Crystal record: CsBa2PBr2 (P-6m2)

The formula and the starting structure were drawn at random, so another structure may well be more stable.

We optimised the atoms and lattice with plane-wave LDA in VASP, keeping the symmetry. We then ran G0W0@LDA (ABINIT) on the result. For comparison we relaxed it with the machine-learned potential SevenNet-l3i5.

Computing times, on virtual CPUs of a shared server
Method | k-points | One run
LDA (VASP) | 7×7×2 | not given
LAK (VASP) | 7×7×2 | not given
PBE0 (Quantum ESPRESSO) | 4×4×1 | 3.6 min on 2 CPUs
G0W0@LDA (ABINIT) | 3×3×1 | not given
SevenNet-l3i5 | n/a | under 1 s on 1 CPU
One run is the wall time to compute the 6-atom cell from scratch, at fixed geometry with those k-points, plus any analysis of its bands, orbitals and charges, which differs between methods.

The G0W0@LDA gap is rough, as its k-mesh is coarse. The formation energy's elemental references include the Br2 molecule and orthorhombic P.

data_CsBa2PBr2
_symmetry_space_group_name_H-M 'P-6m2'
_symmetry_Int_Tables_number 187
_cell_length_a 4.495
_cell_length_b 4.495
_cell_length_c 12.57
_cell_angle_alpha 90
_cell_angle_beta 90
_cell_angle_gamma 120
loop_
_atom_site_label
_atom_site_fract_x
_atom_site_fract_y
_atom_site_fract_z
P1 0.6667 0.3333 0
Br1 0.3333 0.6667 0.3167
Cs1 0 0 0.5
Ba1 0 0 0.1385

Property | LDA | G0W0@LDA | SevenNet-l3i5
Band gap (eV) | 0.97 | 2.08 | n/a
Formation energy (eV/atom) | −1.746 | n/a | −1.665
Volume per atom (Å³) | 36.66 | n/a | 41.49
Bulk modulus (GPa) | 28 | n/a | 21
Harmonic-mean electron mass (m_e) | 0.344 | n/a | n/a

In LDA the gap is indirect; the valence edge is mainly P p. Local-orbital RPBE in the program PySCF disagrees on the harmonic-mean electron mass, giving 0.459 m_e.

At 0 K, LDA finds no imaginary vibration at the zone centre.